Relaxed structures: Ia-3 Dy2O3(110) on Fm-3m CaF2(110)

1 cell of Dy2O3(110) on 4 of CaF2(110), with [1-11] along [1-1-1]; the film is strained by +2.7% and +2.7% in the plane and −2.0% along its normal. The learned potential PET-MAD placed the film on the substrate, for up to three pairs of terminations. DFT then relaxed up to 6 Å on each side of the interface, with the rest of the substrate held and the rest of the film rigid, and the same atoms of each slab alone.

The interface (40 Ca, 40 Dy, 80 F and 60 O atoms), relaxed in r2SCAN+rVV10:
220
Lattice="7.6747 5.4269 0 -7.6747 5.4269 0 0 0 50.4" pbc="T T F"
F 0.003 1.426 7.26
F -3.834 4 7.268
F 0.003 4 7.268
F 3.841 4 7.268
F -3.835 6.853 7.26
F 0.003 6.853 7.26
F 3.84 6.853 7.26
F 0.003 9.427 7.268
Ca -1.916 2.713 7.448
Ca 1.922 2.713 7.448
Ca -1.916 8.14 7.448
Ca 1.921 8.14 7.448
Ca 0.001 0 9.119
Ca -3.836 5.427 9.119
Ca 0.001 5.427 9.119
Ca 3.839 5.427 9.119
F -5.754 4.078 9.224
F -1.916 4.078 9.224
F 1.921 4.078 9.224
F 5.758 4.078 9.224
F -5.754 6.775 9.222
F -1.917 6.775 9.222
F 1.921 6.775 9.222
F 5.758 6.775 9.222
F 0.001 1.355 11.106
Ca -1.918 2.713 11.142
Ca 1.919 2.713 11.142
F -3.836 4.071 11.107
F 0.001 4.071 11.107
F 3.839 4.071 11.107
F -3.836 6.782 11.106
F 0.001 6.782 11.106
F 3.839 6.782 11.106
Ca -1.918 8.14 11.142
Ca 1.919 8.14 11.142
F 0.001 9.498 11.107
Ca 0 0 13.035
F -1.919 1.357 13.035
F 1.919 1.357 13.035
F -5.756 4.07 13.035
F -1.919 4.07 13.035
F 1.919 4.07 13.035
F 5.756 4.07 13.035
Ca -3.837 5.427 13.035
Ca 0 5.427 13.035
Ca 3.837 5.427 13.035
F -1.919 6.784 13.035
F 1.919 6.784 13.035
F 0 1.357 14.954
Ca -1.919 2.713 14.954
Ca 1.919 2.713 14.954
F -3.837 4.07 14.954
F 0 4.07 14.954
F 3.837 4.07 14.954
F -3.837 6.784 14.954
F 0 6.784 14.954
F 3.837 6.784 14.954
Ca -1.919 8.14 14.954
Ca 1.919 8.14 14.954
F 0 9.497 14.954
Ca 0 0 16.873
F -1.919 1.357 16.873
F 1.919 1.357 16.873
F -5.756 4.07 16.873
F -1.919 4.07 16.873
F 1.919 4.07 16.873
F 5.756 4.07 16.873
Ca -3.837 5.427 16.873
Ca 0 5.427 16.873
Ca 3.837 5.427 16.873
F -1.919 6.784 16.873
F 1.919 6.784 16.873
F 0 1.357 18.792
Ca -1.919 2.713 18.792
Ca 1.919 2.713 18.792
F -3.837 4.07 18.792
F 0 4.07 18.792
F 3.837 4.07 18.792
F -3.837 6.784 18.792
F 0 6.784 18.792
F 3.837 6.784 18.792
Ca -1.919 8.14 18.792
Ca 1.919 8.14 18.792
F 0 9.497 18.792
F -1.883 1.344 20.697
F 1.917 1.361 20.72
F -5.73 4.077 20.696
F -1.908 4.066 20.682
F 1.924 4.058 20.715
F 5.715 4.069 20.724
Ca -7.666 5.42 20.716
Ca -3.823 5.438 20.692
Ca -0.011 5.425 20.709
Ca 3.825 5.427 20.729
F -1.916 6.792 20.71
F 1.881 6.769 20.684
F 3.833 6.799 22.545
Ca -1.885 2.675 22.582
Ca 1.905 2.725 22.65
F -3.74 4.05 22.591
F 0.007 4.109 22.607
F -3.833 6.782 22.607
Ca 1.93 8.123 22.563
Ca -1.953 8.185 22.648
F -0.018 9.509 22.579
F 0.049 1.378 22.669
F 3.756 4.074 22.715
F -0.059 6.825 22.661
F 1.941 9.462 24.374
Ca -3.808 5.309 24.453
F 5.631 6.743 24.452
F 1.981 6.789 24.473
F -1.889 9.475 24.529
Ca -0.017 0.029 24.601
F -1.712 4.005 24.634
Ca 0.001 5.603 24.577
F 1.661 4.038 24.719
F -5.577 6.769 24.68
F -2.036 6.791 24.723
Ca 3.803 5.27 24.751
O -3.903 4.127 26.337
O 0.123 9.464 26.308
Dy -2.196 2.602 26.372
Dy 1.915 8.181 26.404
O -0.154 1.577 26.549
O 3.906 3.568 26.454
Dy 1.889 2.665 26.566
O 0.156 6.643 26.625
Dy -1.655 8.198 26.619
O 3.803 6.651 26.681
O 1.629 4.217 28.097
Dy -7.417 5.373 28.075
O -1.802 3.795 28.159
Dy 3.813 5.006 28.241
O -5.438 6.693 28.235
Dy -3.809 5.067 28.32
O -2.233 6.712 28.324
O 5.964 4.222 28.421
O 1.886 9.207 28.436
Dy -0.269 5.457 28.479
O 3.946 6.702 29.778
O -0.178 1.213 29.898
Dy 1.628 2.719 29.917
O 0.153 7.066 30.018
Dy -1.909 2.69 30.144
Dy -1.936 8.114 30.098
O 3.659 3.754 30.2
Dy 2.194 8.084 30.333
O -0.093 4.106 30.431
O -3.654 4.151 30.364
Dy 4.095 5.403 31.718
O 1.985 1.572 31.776
O -2.175 6.568 31.772
Dy -0.005 0.302 31.942
Dy -0.002 5.764 31.939
O -1.598 9.518 31.885
O 1.588 9.516 31.998
O -1.997 1.572 32.105
O 2.162 6.565 32.11
Dy -4.104 5.399 32.163
O 0.099 4.092 33.459
O 3.656 4.165 33.541
Dy -2.189 8.086 33.546
O -3.684 3.749 33.677
Dy 1.913 2.684 33.772
Dy 1.915 8.109 33.772
O -0.166 7.045 33.868
O 0.169 1.202 34.002
Dy -1.659 2.708 33.997
O -3.951 6.702 34.084
Dy 0.255 5.394 35.38
O -1.851 9.222 35.44
O 1.665 9.656 35.433
O 2.241 6.702 35.546
Dy -3.845 5.031 35.604
Dy 3.831 5.065 35.602
O 5.424 6.703 35.66
O 1.842 3.793 35.768
O -1.675 4.229 35.772
Dy 7.408 5.393 35.826
O -3.736 6.7 37.121
O -0.18 6.629 37.204
Dy 1.651 8.131 37.208
O 0.152 1.621 37.338
Dy -1.924 2.686 37.435
Dy -1.922 8.11 37.434
O -4.003 3.748 37.531
Dy 2.179 2.662 37.659
O 4.01 4.164 37.665
O -0.111 9.521 37.746
Dy -3.58 5.419 39.042
O 5.492 6.549 39.086
O 2.01 6.979 39.099
O -1.581 4.09 39.205
Dy -0.007 5.727 39.244
Dy 0.018 0.336 39.257
O 1.588 4.097 39.318
O -5.519 6.579 39.419
Dy 3.551 5.381 39.451
O -1.996 7.033 39.455
O -4.005 4.106 40.799
O 0.162 9.496 40.802
Dy -2.159 2.619 40.883
O 3.958 3.726 41.034
O -0.171 1.584 41.183
Dy 1.852 2.657 41.211
Dy 1.933 8.073 41.159
O 0.166 6.595 41.326
Dy -1.677 8.113 41.446
O 3.753 6.653 41.479
Dy -7.322 5.265 42.63
O -5.423 6.522 42.636
O -1.838 3.798 42.703
O 1.685 4.359 42.804
Dy -3.871 5.032 42.776
Dy 3.84 4.964 42.775
O -2.167 6.569 42.909
O 5.95 4.479 42.988
Dy -0.369 5.277 42.953
O 1.945 9.189 43.058

The strained slab of Ia-3 Dy2O3(110) alone (40 Dy and 60 O atoms), relaxed in r2SCAN+rVV10:
100
Lattice="7.6747 5.4269 0 -7.6747 5.4269 0 0 0 30.24" pbc="T T F"
O 0.138 9.472 6.702
O -3.941 4.128 6.772
Dy -2.303 2.675 6.919
O -0.177 1.85 7.033
O 3.983 3.394 6.97
Dy 1.919 2.715 7.106
Dy 1.882 8.207 7.09
Dy -1.563 8.197 7.25
O 0.214 6.74 7.296
O 3.796 6.773 7.336
Dy -7.464 5.481 8.386
O 1.67 4.212 8.574
O -1.873 3.811 8.657
Dy 3.847 5.005 8.666
O -5.469 6.737 8.668
Dy -3.826 5.099 8.756
O -2.218 6.702 8.876
O -1.663 9.658 8.9
Dy -0.27 5.457 8.981
O 1.841 9.292 8.957
O 3.946 6.69 10.288
O -0.178 1.212 10.36
Dy 1.625 2.717 10.414
O 0.163 7.064 10.529
Dy -1.926 2.679 10.631
Dy -1.926 8.123 10.617
O 3.675 3.755 10.676
O -3.669 4.168 10.835
Dy 2.195 8.095 10.832
O -0.083 4.096 10.918
Dy 4.099 5.405 12.208
O 1.99 1.574 12.266
O -2.171 6.57 12.262
Dy 0 0.304 12.432
Dy 0.002 5.766 12.43
O -1.594 9.521 12.375
O 1.592 9.518 12.488
O -1.993 1.574 12.595
O 2.166 6.567 12.6
Dy -4.099 5.401 12.653
O 0.104 4.094 13.949
O 3.661 4.167 14.031
Dy -2.184 8.088 14.037
O -3.68 3.751 14.167
Dy 1.917 2.686 14.262
Dy 1.919 8.111 14.262
O -0.162 7.047 14.359
O 0.174 1.204 14.492
Dy -1.655 2.71 14.488
O -3.947 6.704 14.575
Dy 0.259 5.396 15.87
O -1.847 9.224 15.93
O 1.669 9.658 15.923
O 2.245 6.704 16.036
Dy -3.841 5.033 16.094
Dy 3.835 5.067 16.092
O 5.428 6.705 16.15
O 1.846 3.795 16.258
O -1.67 4.231 16.262
Dy 7.412 5.395 16.316
O -3.732 6.702 17.611
O -0.176 6.631 17.694
Dy 1.655 8.133 17.698
O 0.156 1.623 17.828
Dy -1.92 2.688 17.925
Dy -1.918 8.112 17.924
O -3.999 3.751 18.021
Dy 2.183 2.664 18.149
O 4.014 4.166 18.155
O -0.107 9.523 18.236
Dy -3.576 5.421 19.532
O 5.496 6.551 19.576
O 2.014 6.981 19.589
Dy 0.022 0.338 19.747
O -1.577 4.093 19.695
Dy -0.003 5.729 19.734
O 1.592 4.099 19.808
Dy 3.555 5.383 19.941
O -5.515 6.581 19.909
O -1.992 7.035 19.945
O -4.001 4.108 21.289
O 0.166 9.498 21.292
Dy -2.155 2.621 21.373
O 3.962 3.728 21.524
Dy 1.937 8.075 21.649
O -0.167 1.586 21.673
Dy 1.856 2.659 21.701
O 0.171 6.597 21.816
Dy -1.673 8.115 21.936
O 3.758 6.655 21.969
Dy -7.317 5.267 23.12
O -5.419 6.524 23.126
O -1.834 3.8 23.193
O 1.689 4.361 23.294
Dy -3.867 5.034 23.266
Dy 3.844 4.966 23.265
Dy -0.365 5.279 23.443
O -2.163 6.571 23.399
O 5.955 4.481 23.478
O 1.949 9.191 23.548

The interface (40 Ca, 40 Dy, 80 F and 60 O atoms), relaxed in r2SCAN+rVV10:
220
Lattice="7.6747 5.4269 0 -7.6747 5.4269 0 0 0 50.4" pbc="T T F"
F 0.003 1.426 7.204
F -3.834 4 7.211
F 0.003 4 7.211
F 3.841 4 7.211
F -3.835 6.853 7.204
F 0.003 6.853 7.204
F 3.84 6.853 7.204
F 0.003 9.427 7.211
Ca -1.916 2.713 7.391
Ca 1.922 2.713 7.391
Ca -1.916 8.14 7.391
Ca 1.921 8.14 7.391
Ca 0.001 0 9.062
Ca -3.836 5.427 9.062
Ca 0.001 5.427 9.062
Ca 3.839 5.427 9.062
F -5.754 4.078 9.167
F -1.916 4.078 9.167
F 1.921 4.078 9.167
F 5.758 4.078 9.167
F -5.754 6.775 9.166
F -1.917 6.775 9.166
F 1.921 6.775 9.166
F 5.758 6.775 9.166
F 0.001 1.355 11.049
F -3.836 6.782 11.049
F 0.001 6.782 11.049
F 3.839 6.782 11.049
Ca -1.918 2.713 11.085
Ca 1.919 2.713 11.085
F -3.836 4.071 11.05
F 0.001 4.071 11.05
F 3.839 4.071 11.05
Ca -1.918 8.14 11.085
Ca 1.919 8.14 11.085
F 0.001 9.498 11.05
Ca 0 0 12.979
F -1.919 1.357 12.979
F 1.919 1.357 12.979
F -5.756 4.07 12.979
F -1.919 4.07 12.979
F 1.919 4.07 12.979
F 5.756 4.07 12.979
Ca -3.837 5.427 12.979
Ca 0 5.427 12.979
Ca 3.837 5.427 12.979
F -1.919 6.784 12.979
F 1.919 6.784 12.979
F 0 1.357 14.898
Ca -1.919 2.713 14.898
Ca 1.919 2.713 14.898
F -3.837 4.07 14.898
F 0 4.07 14.898
F 3.837 4.07 14.898
F -3.837 6.784 14.898
F 0 6.784 14.898
F 3.837 6.784 14.898
Ca -1.919 8.14 14.898
Ca 1.919 8.14 14.898
F 0 9.497 14.898
Ca 0 0 16.817
F -1.919 1.357 16.817
F 1.919 1.357 16.817
F -5.756 4.07 16.817
F -1.919 4.07 16.817
F 1.919 4.07 16.817
F 5.756 4.07 16.817
Ca -3.837 5.427 16.817
Ca 0 5.427 16.817
Ca 3.837 5.427 16.817
F -1.919 6.784 16.817
F 1.919 6.784 16.817
F 0 1.357 18.735
Ca -1.919 2.713 18.735
Ca 1.919 2.713 18.735
F -3.837 4.07 18.735
F 0 4.07 18.735
F 3.837 4.07 18.735
F -3.837 6.784 18.735
F 0 6.784 18.735
F 3.837 6.784 18.735
Ca -1.919 8.14 18.735
Ca 1.919 8.14 18.735
F 0 9.497 18.735
F -1.915 1.356 20.65
F 1.901 4.075 20.636
Ca -3.829 5.423 20.647
Ca -0.012 5.432 20.63
F -5.757 6.781 20.636
F -1.927 6.783 20.615
F -5.731 4.069 20.653
F -1.925 4.06 20.659
F 5.758 4.088 20.662
Ca -7.662 5.427 20.68
Ca 3.829 5.436 20.668
F 1.925 6.787 20.658
Ca 1.888 2.702 22.525
F -3.833 6.793 22.52
F -0.037 6.82 22.492
Ca -1.933 8.182 22.523
F -0.002 1.359 22.567
Ca -1.906 2.671 22.585
F -3.799 4.073 22.614
F -0.037 4.071 22.556
F 3.748 4.082 22.596
F 3.871 6.789 22.572
Ca 1.951 8.142 22.578
F 0.097 9.513 22.618
Ca -0.029 5.501 24.374
F -5.702 6.766 24.371
F -1.973 6.771 24.391
F 1.861 6.763 24.364
F -1.906 9.427 24.38
Ca -3.834 5.451 24.477
F 5.817 6.694 24.477
F 1.765 4.01 24.612
Ca 3.84 5.436 24.577
F -5.63 4.018 24.716
F -1.905 3.985 24.741
Ca 0.03 10.776 24.666
Dy 2.189 2.623 26.328
O -0.017 6.539 26.317
O 3.699 7.061 26.332
Dy -1.911 7.924 26.391
O 0.196 1.534 26.515
Dy -1.906 2.359 26.498
O 4.021 4.001 26.452
O -3.889 6.55 26.502
O -0.251 9.38 26.549
Dy 1.642 8.035 26.56
O -1.825 4.053 27.875
O 1.677 3.955 28.014
Dy 3.567 5.481 28.012
O -5.561 4.367 28.095
Dy -7.625 5.408 28.187
Dy -0.041 5.492 28.262
O 5.632 6.506 28.332
Dy -3.576 5.434 28.43
O 1.786 6.867 28.509
O -1.789 6.969 28.454
Dy -1.646 2.733 29.853
O 3.896 4.347 29.899
O -0.235 9.331 29.891
O 0.332 1.434 30.003
Dy 1.923 8.55 30.036
Dy 1.901 3.073 30.078
O -4.181 6.864 30.095
O -3.582 3.917 30.213
O -0.106 4.332 30.242
Dy -2.196 8.184 30.276
O -2.096 1.517 31.648
O 2.022 6.872 31.566
Dy 7.408 5.439 31.654
O -1.762 6.528 31.785
Dy -3.838 5.462 31.879
Dy 3.835 5.463 31.879
O -5.918 4.398 31.976
O 2.091 3.982 32.109
Dy 0.263 5.487 32.105
O 5.646 4.055 32.192
O 0.071 1.148 33.547
O -4.087 7.009 33.541
Dy 2.177 8.173 33.487
Dy -1.921 2.417 33.71
O -3.512 4.054 33.653
Dy -1.923 7.811 33.711
O -0.328 4.055 33.768
Dy 1.655 2.746 33.933
O 3.764 6.572 33.875
O 0.248 7.008 33.879
O -1.813 9.48 35.229
Dy -4.101 5.484 35.316
O 1.742 9.409 35.311
O 2.074 4.4 35.446
Dy 0 0.036 35.541
Dy -0.002 5.465 35.542
O -2.081 6.528 35.639
O -1.742 1.516 35.773
Dy 4.101 5.442 35.767
O 1.811 1.446 35.853
O -0.253 3.921 37.204
O -3.767 4.351 37.208
Dy -1.658 8.182 37.15
O 0.324 6.871 37.317
Dy 1.92 3.117 37.372
O 3.51 6.868 37.43
Dy 1.918 8.508 37.374
O 4.084 3.917 37.542
O -0.075 9.778 37.537
Dy -2.181 2.752 37.595
O 1.996 1.449 38.885
Dy -0.277 5.444 38.981
O -2.096 6.946 38.966
O 5.918 6.526 39.132
Dy -3.835 5.462 39.182
Dy 3.84 5.47 39.197
O 1.754 4.417 39.275
Dy -7.39 5.497 39.397
O -5.583 3.99 39.455
O -2.035 4.034 39.527
Dy 2.174 2.809 40.839
O 4.136 4.052 40.937
O 0.074 6.632 40.855
O 3.581 7.01 40.912
Dy -1.932 7.877 41.063
O 0.248 1.568 41.237
Dy -1.934 2.364 41.156
O -3.9 6.582 41.157
O -0.292 9.509 41.155
Dy 1.707 8.255 41.434
O -1.867 4.105 42.514
O 1.709 4.085 42.534
Dy 3.481 5.543 42.582
Dy 0.002 0.068 42.723
Dy 0.031 5.55 42.738
O -5.585 4.632 42.816
Dy -3.456 5.443 42.903
O 5.615 6.167 42.868
O -1.826 6.898 43.044
O 1.782 6.82 43.111

The strained slab of Ia-3 Dy2O3(110) alone (40 Dy and 60 O atoms), relaxed in r2SCAN+rVV10:
100
Lattice="7.6747 5.4269 0 -7.6747 5.4269 0 0 0 30.24" pbc="T T F"
O -0.03 6.546 6.707
Dy 2.283 2.652 6.814
O 3.636 7.253 6.797
O 4.091 3.933 6.865
O 0.233 1.714 6.985
Dy -1.924 2.318 7.002
Dy -1.889 7.809 6.999
O -3.934 6.601 7.075
O -0.341 9.296 7.149
Dy 1.563 8.046 7.153
O -1.839 4.01 8.284
Dy 3.593 5.471 8.324
O 1.76 3.955 8.442
O -5.587 4.365 8.578
Dy -7.597 5.445 8.553
Dy -0.019 5.424 8.61
O 5.635 6.519 8.731
Dy -3.597 5.399 8.885
O 1.744 6.847 8.959
O -1.748 6.883 8.96
Dy -1.626 2.736 10.307
O 3.918 4.383 10.301
O -0.236 9.357 10.335
O 0.331 1.453 10.448
Dy 1.927 3.081 10.514
O -4.174 6.867 10.542
Dy 1.902 8.552 10.503
O -3.579 3.902 10.669
O -0.091 4.334 10.654
Dy -2.179 8.202 10.717
O 2.028 6.875 12.003
O -2.09 1.521 12.085
Dy 7.415 5.442 12.09
O -1.756 6.532 12.221
Dy -3.831 5.465 12.316
Dy 3.841 5.467 12.316
O -5.912 4.401 12.412
O 2.098 3.985 12.546
Dy 0.27 5.491 12.541
O 5.652 4.058 12.628
Dy 2.183 8.177 13.924
O 0.077 1.152 13.984
O -4.081 7.012 13.977
Dy -1.915 2.421 14.146
O -3.506 4.058 14.09
Dy -1.917 7.814 14.148
O -0.322 4.059 14.204
O 3.77 6.576 14.312
O 0.254 7.012 14.316
Dy 1.662 2.749 14.37
O 1.748 9.412 15.748
O -1.807 9.483 15.665
Dy -4.095 5.487 15.752
O 2.081 4.404 15.882
Dy 0.007 0.04 15.978
Dy 0.004 5.469 15.979
O -2.075 6.532 16.075
O -1.736 1.52 16.209
Dy 4.108 5.445 16.203
O 1.818 1.45 16.29
O -0.247 3.924 17.64
O -3.761 4.355 17.645
Dy -1.652 8.186 17.587
Dy 1.926 3.12 17.808
O 0.331 6.875 17.753
Dy 1.924 8.512 17.81
O 3.517 6.872 17.867
Dy -2.175 2.755 18.032
O 4.091 3.921 17.978
O -0.069 9.781 17.973
O 2.002 1.453 19.321
Dy -0.27 5.448 19.418
O -2.09 6.95 19.402
Dy -3.829 5.465 19.618
Dy 3.847 5.474 19.634
O 5.924 6.529 19.569
O 1.76 4.421 19.711
Dy -7.384 5.501 19.834
O -5.577 3.994 19.892
O -2.028 4.038 19.964
Dy 2.181 2.812 21.276
O 0.08 6.636 21.291
O 3.587 7.013 21.349
O 4.142 4.056 21.373
Dy -1.926 7.88 21.499
Dy -1.927 2.368 21.592
O -3.894 6.586 21.593
O -0.286 9.513 21.592
O 0.254 1.571 21.673
Dy 1.714 8.259 21.871
O -1.861 4.109 22.95
O 1.715 4.088 22.97
Dy 3.487 5.546 23.018
Dy 0.008 0.072 23.16
Dy 0.038 5.554 23.174
O -5.579 4.636 23.252
Dy -3.45 5.447 23.34
O 5.621 6.171 23.304
O 1.788 6.823 23.548
O -1.82 6.902 23.481
